Relaxed crystal structures

BaSrLuBiO6 (Pc), relaxed in r2SCANh:
{"group": "Pc", "cell": {"a": 5.949, "b": 5.969, "c": 10.284, "beta": 125.24}, "sites": [["Ba", "2a", 0, 0.2388, 0], ["Sr", "2a", 0.4873, 0.2842, 0.4996], ["Lu", "2a", 0.7472, 0.2462, 0.2502], ["Bi", "2a", 0.2464, 0.2476, 0.7489], ["O", "2a", 0.0159, 0.4771, 0.7802], ["O", "2a", 0.0792, 0.0283, 0.2897], ["O", "2a", 0.4407, 0.4869, 0.2171], ["O", "2a", 0.4832, 0.039, 0.7088], ["O", "2a", 0.5459, 0.2702, 0.9936], ["O", "2a", 0.9242, 0.241, 0.5061]]}

BaBi2O6 (Pmma), relaxed in r2SCANh:
{"group": "Pmma", "cell": {"a": 5.843, "b": 8.385, "c": 5.861}, "sites": [["Ba", "2e", 0.25, 0, 0.2422], ["Bi", "4k", 0.25, 0.2643, 0.7464], ["O", "2e", 0.25, 0, 0.7727], ["O", "2f", 0.25, 0.5, 0.6771], ["O", "4g", 0, 0.2416, 0], ["O", "4h", 0, 0.2105, 0.5]]}

Ba7Lu3Bi5O24 (P21/m), relaxed in r2SCAN:
{"group": "P2_1/m", "cell": {"a": 6.014, "b": 5.998, "c": 33.936, "beta": 90}, "sites": [["Ba", "2e", 0.7566, 0.25, 0.1223], ["Ba", "2e", 0.7516, 0.25, 0.2482], ["Ba", "2e", 0.749, 0.25, 0.3742], ["Ba", "2e", 0.7518, 0.25, 0.5], ["Ba", "2e", 0.7479, 0.25, 0.6259], ["Ba", "2e", 0.7496, 0.25, 0.7517], ["Ba", "2e", 0.7523, 0.25, 0.8777], ["Bi", "2e", 0.2539, 0.25, 0.0589], ["Lu", "2e", 0.2535, 0.25, 0.1854], ["Bi", "2e", 0.2501, 0.25, 0.3114], ["Lu", "2e", 0.2504, 0.25, 0.4371], ["Bi", "2e", 0.2499, 0.25, 0.5628], ["Lu", "2e", 0.2485, 0.25, 0.6885], ["Bi", "2e", 0.2504, 0.25, 0.814], ["Bi", "2e", 0.2505, 0.25, 0.9419], ["O", "2e", 0.3304, 0.25, 0.0006], ["O", "2e", 0.2321, 0.25, 0.1211], ["O", "2e", 0.2846, 0.25, 0.2495], ["O", "2e", 0.2118, 0.25, 0.373], ["O", "2e", 0.2908, 0.25, 0.5013], ["O", "2e", 0.2098, 0.25, 0.6244], ["O", "2e", 0.2804, 0.25, 0.7525], ["O", "2e", 0.2208, 0.25, 0.877], ["O", "4f", 0.5037, -0.0016, 0.072], ["O", "4f", 0.0005, -0.0013, 0.0653], ["O", "4f", 0.5068, 0.9955, 0.1829], ["O", "4f", 0.9963, 0.9949, 0.1896], ["O", "4f", 0.4956, 0.0046, 0.3162], ["O", "4f", 0.006, 0.0044, 0.3065], ["O", "4f", 0.5054, 0.9957, 0.4318], ["O", "4f", 0.9951, 0.9957, 0.4425]]}

BaSr4Lu2Bi4O18 (P21), relaxed in r2SCANh:
{"group": "P2_1", "cell": {"a": 5.855, "b": 5.876, "c": 24.934, "beta": 89.96}, "sites": [["Sr", "2a", 0.2534, 0.72, 0.1609], ["Sr", "2a", 0.2486, 0.7778, 0.3294], ["Ba", "2a", 0.2569, 0.7265, 0.4998], ["Sr", "2a", 0.2441, 0.7778, 0.6707], ["Sr", "2a", 0.2434, 0.7204, 0.8397], ["Bi", "2a", 0.2527, 0.2449, 0.0774], ["Lu", "2a", 0.2557, 0.245, 0.2455], ["Bi", "2a", 0.2524, 0.2452, 0.4128], ["Lu", "2a", 0.2486, 0.246, 0.5868], ["Bi", "2a", 0.2501, 0.2441, 0.7538], ["Bi", "2a", 0.2486, 0.2459, 0.9235], ["O", "2a", 0.3596, 0.2253, 0.0007], ["O", "2a", 0.1932, 0.2574, 0.1597], ["O", "2a", 0.3249, 0.2246, 0.3309], ["O", "2a", 0.2008, 0.2491, 0.4973], ["O", "2a", 0.3208, 0.2212, 0.6721], ["O", "2a", 0.1769, 0.2662, 0.8374], ["O", "2a", 0.9614, 0.035, 0.0765], ["O", "2a", 0.5232, 0.4832, 0.1002], ["O", "2a", 0.0386, 0.5367, 0.078], ["O", "2a", 0.4863, 0.9793, 0.1002], ["O", "2a", 0.9491, 0.0331, 0.258], ["O", "2a", 0.561, 0.4503, 0.2342], ["O", "2a", 0.0417, 0.5465, 0.2575], ["O", "2a", 0.4594, 0.9379, 0.2352], ["O", "2a", 0.9725, 0.0359, 0.4002], ["O", "2a", 0.5322, 0.4534, 0.423], ["O", "2a", 0.0443, 0.5249, 0.4004], ["O", "2a", 0.4586, 0.9629, 0.4228]]}

Ba12Lu5Bi9O42 (C2/m), relaxed in r2SCANh:
{"group": "I2/m", "cell": {"a": 5.986, "b": 5.973, "c": 59.146, "beta": 90.01}, "sites": [["Ba", "4i", 0.4988, 0, 0.036], ["Ba", "4i", 0.5016, 0, 0.1082], ["Ba", "4i", 0.506, 0, 0.1803], ["Ba", "4i", 0.502, 0, 0.3197], ["Ba", "4i", 0.4999, 0, 0.3919], ["Ba", "4i", 0.4982, 0, 0.4639], ["Lu", "2a", 0, 0, 0], ["Bi", "4i", 0, 0, 0.0721], ["Lu", "4i", 0.0032, 0, 0.1442], ["Bi", "4i", 0.0035, 0, 0.2165], ["Bi", "4i", 0.0002, 0, 0.2832], ["Bi", "4i", 0.0003, 0, 0.3561], ["Lu", "4i", -0.0012, 0, 0.428], ["Bi", "2c", 0, 0, 0.5], ["O", "4i", 0.964, 0, 0.0369], ["O", "4i", 0.0325, 0, 0.1074], ["O", "4i", 0.9824, 0, 0.1812], ["O", "4i", 0.0744, 0, 0.2497], ["O", "4i", 0.9723, 0, 0.3201], ["O", "4i", 0.0288, 0, 0.3912], ["O", "4i", 0.9627, 0, 0.4648], ["O", "8j", 0.2559, 0.2552, 0.0028], ["O", "8j", 0.2447, 0.2446, 0.0695], ["O", "8j", 0.7565, 0.2448, 0.0747], ["O", "8j", 0.2576, 0.2554, 0.1456], ["O", "8j", 0.7453, 0.256, 0.1419], ["O", "8j", 0.2538, 0.2519, 0.2093], ["O", "8j", 0.7501, 0.2516, 0.2132]]}

Ba12Lu5Bi9O42 (C2/m), relaxed in LDA:
{"group": "I2/m", "cell": {"a": 5.94, "b": 5.911, "c": 58.521, "beta": 89.96}, "sites": [["Ba", "4i", 0.4972, 0, 0.0359], ["Ba", "4i", 0.5025, 0, 0.1079], ["Ba", "4i", 0.508, 0, 0.1795], ["Ba", "4i", 0.5027, 0, 0.3205], ["Ba", "4i", 0.5004, 0, 0.3922], ["Ba", "4i", 0.4964, 0, 0.464], ["Lu", "2a", 0, 0, 0], ["Bi", "4i", -0.0002, 0, 0.0718], ["Lu", "4i", 0.004, 0, 0.1437], ["Bi", "4i", 0.005, 0, 0.2162], ["Bi", "4i", 0.001, 0, 0.2833], ["Bi", "4i", 0.001, 0, 0.3567], ["Lu", "4i", -0.0015, 0, 0.4283], ["Bi", "2c", 0, 0, 0.5], ["O", "4i", 0.9485, 0, 0.0364], ["O", "4i", 0.0472, 0, 0.1072], ["O", "4i", 0.9773, 0, 0.1803], ["O", "4i", 0.0918, 0, 0.2497], ["O", "4i", 0.9631, 0, 0.3206], ["O", "4i", 0.0429, 0, 0.392], ["O", "4i", 0.9471, 0, 0.4647], ["O", "8j", 0.2542, 0.2529, 0.0041], ["O", "8j", 0.2465, 0.2468, 0.068], ["O", "8j", 0.7549, 0.2472, 0.0757], ["O", "8j", 0.2558, 0.2527, 0.1459], ["O", "8j", 0.7477, 0.2537, 0.1405], ["O", "8j", 0.2538, 0.2514, 0.2078], ["O", "8j", 0.7509, 0.251, 0.2121]]}

Ba3Lu2Bi2O11 (R-3m), relaxed in r2SCANh:
{"group": "R-3m", "cell": {"a": 6.084, "c": 31.744}, "sites": [["Ba", "3a", 0, 0, 0], ["Ba", "6c", "1/3", "2/3", 0.0654], ["Lu", "6c", "2/3", "1/3", 0.0412], ["Bi", "6c", 0, 0, 0.1138], ["O", "6c", 0, 0, 0.1746], ["O", "9e", 0.5, 0, 0], ["O", "18h", 0.8429, 0.1571, 0.0779]]}

Ba12Lu5Bi9O42 (C2/m), relaxed in r2SCANh:
{"group": "C2/m", "cell": {"a": 8.442, "b": 8.473, "c": 29.874, "beta": 98.15}, "sites": [["Ba", "8j", 0.2861, 0.2497, 0.0721], ["Ba", "8j", 0.3585, 0.2501, 0.2163], ["Ba", "8j", 0.4315, 0.2528, 0.3606], ["Lu", "2a", 0, 0, 0], ["Bi", "2b", 0, 0.5, 0], ["Bi", "4i", 0.0719, 0, 0.1441], ["Lu", "4i", 0.1462, 0, 0.2883], ["Bi", "4i", 0.2186, 0, 0.4329], ["Bi", "4i", 0.2833, 0, 0.5664], ["Bi", "4i", 0.3566, 0, 0.7123], ["Lu", "4i", 0.4274, 0, 0.856], ["O", "4i", 0.0111, 0, 0.0737], ["O", "4i", 0.1304, 0, 0.2147], ["O", "4i", 0.1686, 0, 0.3624], ["O", "4i", 0.301, 0, 0.4994], ["O", "4i", 0.3004, 0, 0.6402], ["O", "4i", 0.412, 0, 0.7825], ["O", "4i", 0.4383, 0, 0.9297], ["O", "4i", 0.2596, 0, 0.0078], ["O", "4g", 0, 0.2554, 0], ["O", "4i", 0.3129, 0, 0.137], ["O", "4i", 0.8316, 0, 0.1514], ["O", "8j", 0.0723, 0.2445, 0.144], ["O", "4i", 0.4031, 0, 0.293], ["O", "4i", 0.8859, 0, 0.2826], ["O", "8j", 0.1446, 0.2559, 0.2873], ["O", "4i", 0.462, 0, 0.4175], ["O", "4i", 0.9637, 0, 0.4281], ["O", "8j", 0.2123, 0.2518, 0.4221]]}

Ba12Lu5Bi9O42 (I4/m), relaxed in r2SCANh:
{"group": "I4/m", "cell": {"a": 5.964, "c": 59.539}, "sites": [["Ba", "8g", 0, 0.5, 0.036], ["Ba", "8g", 0, 0.5, 0.1081], ["Ba", "8g", 0, 0.5, 0.1801], ["Lu", "2a", 0, 0, 0], ["Bi", "2b", 0, 0, 0.5], ["Bi", "4e", 0, 0, 0.072], ["Lu", "4e", 0, 0, 0.144], ["Bi", "4e", 0, 0, 0.2161], ["Bi", "4e", 0, 0, 0.2835], ["Bi", "4e", 0, 0, 0.3563], ["Lu", "4e", 0, 0, 0.428], ["O", "4e", 0, 0, 0.0368], ["O", "4e", 0, 0, 0.1073], ["O", "4e", 0, 0, 0.1809], ["O", "4e", 0, 0, 0.2497], ["O", "4e", 0, 0, 0.3204], ["O", "4e", 0, 0, 0.3914], ["O", "4e", 0, 0, 0.4648], ["O", "8h", 0.288, 0.2235, 0], ["O", "16i", 0.2118, 0.2765, 0.072], ["O", "16i", 0.2765, 0.2354, 0.1436], ["O", "16i", 0.2499, 0.2535, 0.2107]]}
